Relaxed structures: Sr2IrH5

A uniaxial stress strained Sr2IrH5 along [001]. Positive strain is tensile. Indices refer to the conventional cell of the ordered crystal (I4mm). The atoms and the rest of the lattice relaxed, so that the only stress is the imposed one.

Sr2IrH5 (I4mm), relaxed in HSE06 (our DFT code):
{"group": "I4mm", "cell": {"a": 5.328, "c": 7.837}, "sites": [["H", "2a", 0, 0, 0.0207], ["H", "8c", 0.2226, 0.2226, 0.2563], ["Ir", "2a", 0, 0, 0.245], ["Sr", "4b", 0, 0.5, 0.0017]]}

Sr2IrH5 (I4mm), relaxed in PBEsol+D3(BJ) (our DFT code):
{"group": "I4mm", "cell": {"a": 5.193, "c": 7.638}, "sites": [["H", "2a", 0, 0, 0.0143], ["H", "8c", 0.229, 0.229, 0.2568], ["Ir", "2a", 0, 0, 0.2467], ["Sr", "4b", 0, 0.5, 0.0029]]}

Sr2IrH5 (I4mm), relaxed in mBEEF (VASP):
{"group": "I4mm", "cell": {"a": 5.357, "c": 7.911}, "sites": [["H", "2a", 0, 0, 0.024], ["H", "8c", 0.2198, 0.2198, 0.2557], ["Ir", "2a", 0, 0, 0.2447], ["Sr", "4b", 0, 0.5, 0.0013]]}

Sr2IrH5 (I4mm), +1.2% uniaxial strain along [001], relaxed in HSE06 (our DFT code):
{"group": "I4mm", "cell": {"a": 5.315, "c": 7.932}, "sites": [["H", "2a", 0, 0, 0.0232], ["H", "8c", 0.2231, 0.2231, 0.256], ["Ir", "2a", 0, 0, 0.2448], ["Sr", "4b", 0, 0.5, 0.0011]]}

Sr2IrH5 (I4mm), +1.2% uniaxial strain along [001], relaxed in PBEsol (GPAW):
{"group": "I4mm", "cell": {"a": 5.266, "c": 7.849}, "sites": [["H", "2a", 0, 0, 0.0203], ["H", "8c", 0.2258, 0.2258, 0.2563], ["Ir", "2a", 0, 0, 0.2451], ["Sr", "4b", 0, 0.5, 0.0019]]}

Sr2IrH5 (I4mm), +1.2% uniaxial strain along [001], relaxed in r2SCAN (our DFT code):
{"group": "I4mm", "cell": {"a": 5.313, "c": 7.925}, "sites": [["H", "2a", 0, 0, 0.0226], ["H", "8c", 0.2233, 0.2233, 0.256], ["Ir", "2a", 0, 0, 0.2458], ["Sr", "4b", 0, 0.5, 0.0009]]}

Sr2IrH5 (I4mm), +1.2% uniaxial strain along [001], relaxed in PBEsol+D3(BJ) (our DFT code):
{"group": "I4mm", "cell": {"a": 5.179, "c": 7.73}, "sites": [["H", "2a", 0, 0, 0.0169], ["H", "8c", 0.2296, 0.2296, 0.2565], ["Ir", "2a", 0, 0, 0.2465], ["Sr", "4b", 0, 0.5, 0.0023]]}

Sr2IrH5 (I4mm), +1.2% uniaxial strain along [001], relaxed in mBEEF (VASP):
{"group": "I4mm", "cell": {"a": 5.345, "c": 8.006}, "sites": [["H", "2a", 0, 0, 0.0264], ["H", "8c", 0.2203, 0.2203, 0.2555], ["Ir", "2a", 0, 0, 0.2446], ["Sr", "4b", 0, 0.5, 0.0007]]}

Sr2IrH5 (I4mm), +1.2% uniaxial strain along [001], relaxed in LDA (SIESTA):
{"group": "I4mm", "cell": {"a": 5.203, "c": 7.772}, "sites": [["H", "2a", 0, 0, 0.0185], ["H", "8c", 0.2282, 0.2282, 0.2566], ["Ir", "2a", 0, 0, 0.2452], ["Sr", "4b", 0, 0.5, 0.002]]}

Sr2IrH5 (I4mm), +2.4% uniaxial strain along [001], relaxed in HSE06 (our DFT code):
{"group": "I4mm", "cell": {"a": 5.304, "c": 8.026}, "sites": [["H", "2a", 0, 0, 0.0257], ["H", "8c", 0.2237, 0.2237, 0.2557], ["Ir", "2a", 0, 0, 0.2446], ["Sr", "4b", 0, 0.5, 0.0006]]}

Sr2IrH5 (I4mm), +2.4% uniaxial strain along [001], relaxed in PBEsol (GPAW):
{"group": "I4mm", "cell": {"a": 5.254, "c": 7.942}, "sites": [["H", "2a", 0, 0, 0.0227], ["H", "8c", 0.2263, 0.2263, 0.256], ["Ir", "2a", 0, 0, 0.2449], ["Sr", "4b", 0, 0.5, 0.0013]]}

Sr2IrH5 (I4mm), +2.4% uniaxial strain along [001], relaxed in r2SCAN (our DFT code):
{"group": "I4mm", "cell": {"a": 5.301, "c": 8.018}, "sites": [["H", "2a", 0, 0, 0.0251], ["H", "8c", 0.2238, 0.2238, 0.2557], ["Ir", "2a", 0, 0, 0.2456], ["Sr", "4b", 0, 0.5, 0.0003]]}

Sr2IrH5 (I4mm), +2.4% uniaxial strain along [001], relaxed in PBEsol+D3(BJ) (our DFT code):
{"group": "I4mm", "cell": {"a": 5.165, "c": 7.822}, "sites": [["H", "2a", 0, 0, 0.0193], ["H", "8c", 0.2303, 0.2303, 0.2563], ["Ir", "2a", 0, 0, 0.2462], ["Sr", "4b", 0, 0.5, 0.0018]]}

Sr2IrH5 (I4mm), +2.4% uniaxial strain along [001], relaxed in mBEEF (VASP):
{"group": "I4mm", "cell": {"a": 5.333, "c": 8.101}, "sites": [["H", "2a", 0, 0, 0.0288], ["H", "8c", 0.2208, 0.2208, 0.2552], ["Ir", "2a", 0, 0, 0.2444], ["Sr", "4b", 0, 0.5, 0.0002]]}

Sr2IrH5 (I4mm), +2.4% uniaxial strain along [001], relaxed in LDA (SIESTA):
{"group": "I4mm", "cell": {"a": 5.19, "c": 7.864}, "sites": [["H", "2a", 0, 0, 0.021], ["H", "8c", 0.2288, 0.2288, 0.2563], ["Ir", "2a", 0, 0, 0.2449], ["Sr", "4b", 0, 0.5, 0.0015]]}

Sr2IrH5 (I4mm), +3.6% uniaxial strain along [001], relaxed in HSE06 (our DFT code):
{"group": "I4mm", "cell": {"a": 5.293, "c": 8.12}, "sites": [["H", "2a", 0, 0, 0.0281], ["H", "8c", 0.2242, 0.2242, 0.2554], ["Ir", "2a", 0, 0, 0.2444], ["Sr", "4b", 0, 0.5, 0]]}

Sr2IrH5 (I4mm), +3.6% uniaxial strain along [001], relaxed in PBEsol (GPAW):
{"group": "I4mm", "cell": {"a": 5.242, "c": 8.035}, "sites": [["H", "2a", 0, 0, 0.0251], ["H", "8c", 0.2268, 0.2268, 0.2557], ["Ir", "2a", 0, 0, 0.2447], ["Sr", "4b", 0, 0.5, 0.0008]]}

Sr2IrH5 (I4mm), +3.6% uniaxial strain along [001], relaxed in r2SCAN (our DFT code):
{"group": "I4mm", "cell": {"a": 5.29, "c": 8.112}, "sites": [["H", "2a", 0, 0, 0.0274], ["H", "8c", 0.2243, 0.2243, 0.2555], ["Ir", "2a", 0, 0, 0.2454], ["Sr", "4b", 0, 0.5, 0.4997]]}

Sr2IrH5 (I4mm), +3.6% uniaxial strain along [001], relaxed in PBEsol+D3(BJ) (our DFT code):
{"group": "I4mm", "cell": {"a": 5.152, "c": 7.914}, "sites": [["H", "2a", 0, 0, 0.0218], ["H", "8c", 0.2308, 0.2308, 0.256], ["Ir", "2a", 0, 0, 0.246], ["Sr", "4b", 0, 0.5, 0.0013]]}

Sr2IrH5 (I4mm), +3.6% uniaxial strain along [001], relaxed in mBEEF (VASP):
{"group": "I4mm", "cell": {"a": 5.322, "c": 8.196}, "sites": [["H", "2a", 0, 0, 0.0311], ["H", "8c", 0.2213, 0.2213, 0.2549], ["Ir", "2a", 0, 0, 0.2442], ["Sr", "4b", 0, 0.5, 0.4996]]}

Sr2IrH5 (I4mm), +3.6% uniaxial strain along [001], relaxed in LDA (SIESTA):
{"group": "I4mm", "cell": {"a": 5.178, "c": 7.957}, "sites": [["H", "2a", 0, 0, 0.0233], ["H", "8c", 0.2293, 0.2293, 0.2561], ["Ir", "2a", 0, 0, 0.2446], ["Sr", "4b", 0, 0.5, 0.0009]]}

Sr2IrH5 (I4mm), +3.6% uniaxial strain along [001], other dimensions held, relaxed in HSE06 (our DFT code):
{"group": "I4mm", "cell": {"a": 5.328, "c": 8.12}, "sites": [["H", "2a", 0, 0, 0.0281], ["H", "8c", 0.2227, 0.2227, 0.2554], ["Ir", "2a", 0, 0, 0.2441], ["Sr", "4b", 0, 0.5, 0.0001]]}

Sr2IrH5 (I4mm), +3.6% uniaxial strain along [001], other dimensions held, relaxed in PBEsol (GPAW):
{"group": "I4mm", "cell": {"a": 5.28, "c": 8.035}, "sites": [["H", "2a", 0, 0, 0.0251], ["H", "8c", 0.2252, 0.2252, 0.2558], ["Ir", "2a", 0, 0, 0.2443], ["Sr", "4b", 0, 0.5, 0.0009]]}

Sr2IrH5 (I4mm), +3.6% uniaxial strain along [001], other dimensions held, relaxed in r2SCAN (our DFT code):
{"group": "I4mm", "cell": {"a": 5.327, "c": 8.112}, "sites": [["H", "2a", 0, 0, 0.0275], ["H", "8c", 0.2229, 0.2229, 0.2555], ["Ir", "2a", 0, 0, 0.2451], ["Sr", "4b", 0, 0.5, 0.4998]]}

Sr2IrH5 (I4mm), +3.6% uniaxial strain along [001], other dimensions held, relaxed in PBEsol+D3(BJ) (our DFT code):
{"group": "I4mm", "cell": {"a": 5.193, "c": 7.914}, "sites": [["H", "2a", 0, 0, 0.0218], ["H", "8c", 0.2291, 0.2291, 0.256], ["Ir", "2a", 0, 0, 0.2456], ["Sr", "4b", 0, 0.5, 0.0013]]}

Sr2IrH5 (I4mm), +3.6% uniaxial strain along [001], other dimensions held, relaxed in mBEEF (VASP):
{"group": "I4mm", "cell": {"a": 5.357, "c": 8.196}, "sites": [["H", "2a", 0, 0, 0.031], ["H", "8c", 0.22, 0.22, 0.255], ["Ir", "2a", 0, 0, 0.2439], ["Sr", "4b", 0, 0.5, 0.4997]]}

Sr2IrH5 (I4mm), +3.6% uniaxial strain along [001], other dimensions held, relaxed in LDA (SIESTA):
{"group": "I4mm", "cell": {"a": 5.217, "c": 7.957}, "sites": [["H", "2a", 0, 0, 0.0233], ["H", "8c", 0.2277, 0.2277, 0.2562], ["Ir", "2a", 0, 0, 0.2442], ["Sr", "4b", 0, 0.5, 0.001]]}
